Relaxed surfaces of Te5Pd27 (F-43m)

Miller indices refer to the conventional cell with roughly a = 12.7 Å. A slab's termination, or an adsorbate's site, needn't be the most stable one. Unless it was free, the lattice is the bulk crystal's, which may come from another functional.

A (110) slab (54 Pd and 10 Te atoms), relaxed in RPBE with the first 32 atoms held:
64
Lattice="9.1473 0 0 0 12.9363 0 0 0 21.3082" pbc="T T F"
Pd 0 1.498 9.259
Pd 4.574 1.722 9.279
Pd 2.177 6.468 9.317
Pd 6.971 6.468 9.317
Te 0 4.846 9.434
Pd 2.35 9.702 9.363
Pd 6.797 9.702 9.363
Pd 0 11.342 9.395
Te 4.574 11.314 9.42
Pd 2.397 0 9.537
Pd 6.75 0 9.537
Pd 2.223 3.234 9.49
Pd 6.924 3.234 9.49
Pd 4.574 4.874 9.459
Pd 4.574 7.967 9.595
Pd 0 8.19 9.575
Pd 4.574 0 11.714
Pd 0 0.09 11.714
Te 2.28 1.622 11.714
Te 6.868 1.622 11.714
Pd 4.574 3.078 11.714
Pd 0 3.234 11.714
Pd 2.455 4.97 11.714
Pd 6.693 4.97 11.714
Pd 0 6.378 11.714
Te 4.574 6.468 11.714
Pd 2.319 8.063 11.714
Pd 6.829 8.063 11.714
Pd 0 9.702 11.714
Pd 4.574 9.858 11.714
Pd 2.139 11.214 11.714
Pd 7.009 11.214 11.714
Te 0 0.035 7.082
Pd 4.574 3.158 7.108
Te 2.302 8.071 7.147
Te 6.845 8.071 7.147
Pd 2.221 1.609 7.214
Pd 6.926 1.609 7.214
Pd 0 3.424 7.249
Pd 2.424 4.748 7.177
Pd 6.724 4.748 7.177
Pd 0 6.449 7.224
Pd 4.574 6.554 7.166
Pd 0 9.534 7.203
Pd 2.13 11.424 7.168
Pd 7.017 11.424 7.168
Pd 4.574 9.704 7.28
Pd 4.574 12.844 7.275
Pd 2.416 0.002 13.864
Pd 6.731 0.002 13.864
Pd 2.156 3.22 13.863
Pd 6.991 3.22 13.863
Pd 4.574 4.905 13.886
Pd 4.574 7.916 13.854
Pd 0 8.229 13.904
Pd 0 11.307 13.923
Pd 2.15 6.508 14.036
Pd 6.997 6.508 14.036
Pd 2.362 9.695 13.973
Pd 6.785 9.695 13.973
Pd 0 1.373 14.11
Pd 4.574 1.854 14.129
Te 0 4.953 14.067
Te 4.574 11.213 14.07

A (110) slab (54 Pd and 10 Te atoms), relaxed in RPBE with the first 32 atoms held:
64
Lattice="9.1473 0 0 0 12.9363 0 0 0 21.3082" pbc="T T F"
Te 0 0.035 5.832
Pd 4.574 3.158 5.858
Pd 2.424 4.748 5.927
Pd 6.724 4.748 5.927
Pd 4.574 6.554 5.916
Te 2.302 8.071 5.897
Te 6.845 8.071 5.897
Pd 2.13 11.424 5.918
Pd 7.017 11.424 5.918
Pd 2.221 1.609 5.964
Pd 6.926 1.609 5.964
Pd 0 3.424 5.999
Pd 0 6.449 5.974
Pd 0 9.534 5.953
Pd 4.574 9.704 6.03
Pd 4.574 12.844 6.025
Pd 0 1.498 8.009
Pd 4.574 1.722 8.029
Pd 2.177 6.468 8.067
Pd 6.971 6.468 8.067
Pd 2.35 9.702 8.113
Pd 6.797 9.702 8.113
Pd 0 11.342 8.145
Pd 2.223 3.234 8.24
Pd 6.924 3.234 8.24
Te 0 4.846 8.184
Pd 4.574 4.874 8.209
Te 4.574 11.314 8.17
Pd 2.397 0 8.287
Pd 6.75 0 8.287
Pd 4.574 7.967 8.345
Pd 0 8.19 8.325
Pd 0 0.082 10.407
Pd 4.574 3.079 10.423
Pd 2.452 4.977 10.418
Pd 6.695 4.977 10.418
Pd 2.325 8.062 10.417
Pd 6.822 8.062 10.417
Pd 0 9.699 10.432
Pd 2.148 11.227 10.405
Pd 7 11.227 10.405
Te 2.279 1.613 10.472
Te 6.868 1.613 10.472
Pd 0 3.296 10.5
Te 4.574 6.483 10.459
Pd 4.574 9.881 10.528
Pd 4.574 12.91 10.513
Pd 0 6.391 10.557
Pd 2.164 3.244 12.591
Pd 6.984 3.244 12.591
Pd 4.574 4.906 12.609
Pd 4.574 7.907 12.613
Pd 0 11.303 12.636
Pd 2.406 12.91 12.602
Pd 6.741 12.91 12.602
Pd 0 8.278 12.671
Pd 2.367 9.709 12.68
Pd 6.78 9.709 12.68
Pd 0 1.374 12.81
Pd 2.143 6.516 12.752
Pd 7.005 6.516 12.752
Pd 4.574 1.855 12.853
Te 0 4.947 12.872
Te 4.574 11.223 12.877

A (110) slab with C added as an adsorbate (1 C, 54 Pd and 10 Te atoms), relaxed in RPBE with the first 32 atoms held:
65
Lattice="9.1473 0 0 0 12.9363 0 0 0 21.3082" pbc="T T F"
Pd 0 1.373 5.949
Pd 4.574 1.854 5.929
Te 0 4.953 5.991
Pd 2.15 6.508 6.023
Pd 6.997 6.508 6.023
Te 4.574 11.213 5.988
Pd 2.362 9.695 6.085
Pd 6.785 9.695 6.085
Pd 0 11.307 6.135
Pd 2.416 0.002 6.194
Pd 6.731 0.002 6.194
Pd 2.156 3.22 6.195
Pd 6.991 3.22 6.195
Pd 4.574 4.905 6.173
Pd 4.574 7.916 6.204
Pd 0 8.229 6.154
Pd 4.574 0 8.345
Pd 0 0.09 8.345
Te 2.28 1.622 8.345
Te 6.868 1.622 8.345
Pd 4.574 3.078 8.345
Pd 0 3.234 8.345
Pd 2.455 4.97 8.345
Pd 6.693 4.97 8.345
Pd 0 6.378 8.345
Te 4.574 6.468 8.345
Pd 2.319 8.063 8.345
Pd 6.829 8.063 8.345
Pd 0 9.702 8.345
Pd 4.574 9.858 8.345
Pd 2.139 11.214 8.345
Pd 7.009 11.214 8.345
Pd 4.573 7.978 10.432
Pd 0 8.147 10.427
Pd 2.147 3.199 10.517
Pd 7.001 3.199 10.517
Pd 2.43 12.903 10.503
Pd 6.718 12.903 10.502
Te 0.001 4.9 10.58
Te 4.574 11.273 10.601
Pd 2.303 9.671 10.703
Pd 6.844 9.671 10.706
Pd 0 11.38 10.664
Pd 0 1.381 10.83
Pd 4.574 1.776 10.79
Pd 4.574 4.739 10.79
Pd 2.208 6.516 10.805
Pd 6.94 6.515 10.802
Pd 9.145 3.428 12.725
Pd 2.172 1.522 12.833
Pd 6.973 1.52 12.832
C 4.572 4.632 12.799
Pd 0.001 6.444 12.796
Pd 9.144 9.559 12.818
Pd 4.576 9.698 12.771
Pd 4.572 12.809 12.769
Pd 2.554 4.654 12.925
Pd 6.591 4.66 12.924
Pd 2.168 11.389 12.907
Pd 6.979 11.394 12.908
Pd 4.57 6.666 12.966
Te 2.27 8.168 12.963
Te 6.875 8.159 12.962
Te 0.001 12.867 13.024
Pd 4.574 2.748 13.316

A (110) slab with C added as an adsorbate (1 C, 54 Pd and 10 Te atoms), relaxed in RPBE with the first 32 atoms held:
65
Lattice="9.1473 0 0 0 12.9363 0 0 0 21.3082" pbc="T T F"
Te 0 0.035 5.832
Pd 4.574 3.158 5.858
Pd 2.424 4.748 5.927
Pd 6.724 4.748 5.927
Pd 4.574 6.554 5.916
Te 2.302 8.071 5.897
Te 6.845 8.071 5.897
Pd 2.13 11.424 5.918
Pd 7.017 11.424 5.918
Pd 2.221 1.609 5.964
Pd 6.926 1.609 5.964
Pd 0 3.424 5.999
Pd 0 6.449 5.974
Pd 0 9.534 5.953
Pd 4.574 9.704 6.03
Pd 4.574 12.844 6.025
Pd 0 1.498 8.009
Pd 4.574 1.722 8.029
Pd 2.177 6.468 8.067
Pd 6.971 6.468 8.067
Pd 2.35 9.702 8.113
Pd 6.797 9.702 8.113
Pd 0 11.342 8.145
Pd 2.223 3.234 8.24
Pd 6.924 3.234 8.24
Te 0 4.846 8.184
Pd 4.574 4.874 8.209
Te 4.574 11.314 8.17
Pd 2.397 0 8.287
Pd 6.75 0 8.287
Pd 4.574 7.967 8.345
Pd 0 8.19 8.325
Pd 0 0.155 10.4
Te 2.29 1.616 10.45
Te 6.857 1.616 10.45
Pd 4.574 3.068 10.413
Pd 2.467 4.96 10.391
Pd 6.68 4.96 10.391
Pd 2.353 8.03 10.437
Pd 6.794 8.03 10.437
Pd 2.121 11.246 10.411
Pd 7.027 11.246 10.411
Pd 0 3.294 10.479
Pd 0 6.337 10.542
Te 4.574 6.493 10.484
Pd 4.574 9.907 10.537
Pd 4.574 12.905 10.516
Pd 0 9.61 10.627
Pd 2.474 0.052 12.609
Pd 6.673 0.052 12.609
Pd 2.191 3.249 12.596
Pd 6.956 3.249 12.596
Pd 4.574 4.862 12.604
Pd 4.574 7.996 12.617
C 0 9.786 12.62
Pd 2.128 9.699 12.729
Pd 7.019 9.699 12.729
Pd 0 1.525 12.831
Pd 2.215 6.356 12.772
Pd 6.933 6.356 12.772
Pd 0 11.682 12.782
Pd 4.574 1.903 12.875
Te 0 4.848 12.914
Pd 0 7.884 12.893
Te 4.574 11.126 12.904
